Relaxed structures from a DFT study of Zn on Ti's site in TiO2 (P42/mnm)

They can include metastable forms, forms that only their symmetry keeps from distorting, and reference structures, such as a clean host or a free molecule. Many lattices were held, and may come from another functional. Learned potentials proposed many of the starting structures, and made any amorphous part.

A supercell with the defect (96 O, 47 Ti and 1 Zn atoms, charge -2), relaxed in r2SCAN:
144
Lattice="0 9.1924 8.8595 9.1924 0 -8.8595 0 9.1924 -8.8595" pbc="T T T"
O 7.796 7.797 -14.758
Ti 9.19 9.19 -14.762
Ti 6.903 6.902 -13.303
O 8.293 10.091 -13.293
Ti 6.901 11.479 -13.298
O 7.792 7.792 -11.812
Ti 4.609 9.201 -11.813
Ti 9.19 9.194 -11.779
O 6.008 10.565 -11.831
O 7.818 12.376 -11.83
Ti 9.175 13.769 -11.814
O 5.536 12.848 -10.442
O 8.295 5.496 -10.332
Ti 6.893 6.89 -10.339
O 5.496 8.293 -10.331
O 3.704 10.091 -10.341
O 8.296 10.087 -10.338
Ti 6.848 11.528 -10.331
O 8.293 14.682 -10.341
O 7.802 3.199 -8.859
Ti 9.191 4.597 -8.859
O 5.996 5.995 -8.859
O 3.196 7.799 -8.86
O 7.79 7.79 -8.859
Ti 0.001 9.191 -8.86
Ti 4.586 9.182 -8.859
Ti 9.19 9.191 -8.859
O 5.987 10.597 -8.859
O 7.785 12.396 -8.859
O 8.293 0.902 -7.383
Ti 6.897 2.308 -7.376
O 5.5 3.695 -7.39
O 3.694 5.498 -7.39
O 8.295 5.496 -7.387
Ti 2.304 6.886 -7.376
Ti 6.89 6.889 -7.376
O 0.9 8.292 -7.383
O 5.495 8.293 -7.386
O 3.703 10.09 -7.378
O 8.297 10.088 -7.381
Ti 2.316 11.508 -7.406
Ti 6.852 11.53 -7.387
O 8.292 14.682 -7.378
Ti 6.869 16.067 -7.404
O 5.537 12.848 -7.276
O 5.997 1.395 -5.914
O 3.195 3.196 -5.914
O 7.799 3.197 -5.911
Ti 4.599 4.598 -5.875
O 1.394 5.997 -5.913
O 5.998 5.998 -5.912
O 3.196 7.798 -5.913
O 7.793 7.793 -5.907
Ti 4.611 9.205 -5.905
O 1.395 10.588 -5.899
O 6.008 10.565 -5.888
O 3.192 12.384 -5.895
O 7.819 12.376 -5.888
Ti 4.593 13.787 -5.945
Ti 9.175 13.773 -5.905
O 5.999 15.193 -5.895
O 3.693 5.502 -4.451
O 3.704 0.904 -4.426
Ti 2.295 2.293 -4.415
O 0.904 3.704 -4.428
O 5.5 3.693 -4.449
O 8.291 5.491 -4.427
Ti 2.286 6.905 -4.439
Ti 6.912 6.909 -4.411
O 0.898 8.294 -4.433
O 5.491 8.29 -4.426
O 3.703 10.095 -4.432
O 8.294 10.092 -4.426
Ti 2.289 11.478 -4.446
Ti 6.903 11.48 -4.42
O 0.903 12.895 -4.432
O 5.5 12.884 -4.409
O 3.692 14.693 -4.409
O 8.289 14.682 -4.432
O 5.489 17.481 -4.432
O 3.193 3.194 -2.964
Ti 0.018 4.61 -2.954
O 1.374 6.01 -2.971
O 6.002 6.002 -2.964
O 3.184 7.82 -2.972
O 7.798 7.799 -2.96
Ti 4.583 9.178 -2.953
O 1.399 10.593 -2.953
Ti 4.595 13.788 -2.984
Ti 4.599 4.604 -2.914
O 5.998 10.587 -2.946
O 3.195 12.388 -2.946
O 7.799 12.389 -2.947
O 1.394 15.189 -2.948
O 5.997 15.19 -2.946
O 3.195 16.99 -2.946
O 3.655 5.54 -1.582
Ti 2.322 2.32 -1.454
O 0.901 3.704 -1.481
Ti 2.34 6.86 -1.472
Ti 6.875 6.878 -1.452
O 0.895 8.298 -1.479
O 5.489 8.295 -1.48
O 3.697 10.093 -1.473
O 8.294 10.094 -1.476
Ti 2.299 11.494 -1.482
Ti 6.893 11.499 -1.483
O 0.897 12.89 -1.472
O 5.499 12.887 -1.469
O 3.694 14.69 -1.469
Ti 2.3 16.075 -1.483
O 0.901 17.484 -1.476
O 1.392 1.391 -0.001
O 3.162 3.161 0.001
Zn 4.596 4.597 0
O 1.407 5.991 0
O 6.031 6.032 0
O 3.205 7.79 0
O 7.801 7.802 0.002
Ti 4.605 9.209 0.001
O 1.402 10.595 0
O 5.998 10.587 0
O 3.196 12.39 0
Ti 0 13.794 0
Ti 4.596 13.785 0.001
O 1.391 15.187 0
O 0.9 3.704 1.481
Ti 2.344 6.86 1.472
O 0.895 8.299 1.479
O 5.488 8.295 1.481
O 3.697 10.093 1.473
Ti 2.295 11.494 1.481
O 0.896 12.89 1.472
O 3.656 5.539 1.582
Ti 0.001 9.195 2.92
Ti 0.018 4.613 2.954
O 1.375 6.01 2.971
O 3.184 7.821 2.972
Ti 4.583 9.182 2.954
O 1.401 10.594 2.953
Ti 2.287 6.905 4.439
O 0.899 8.295 4.434
Ti 0.006 9.199 5.903
O 1.397 10.59 5.898
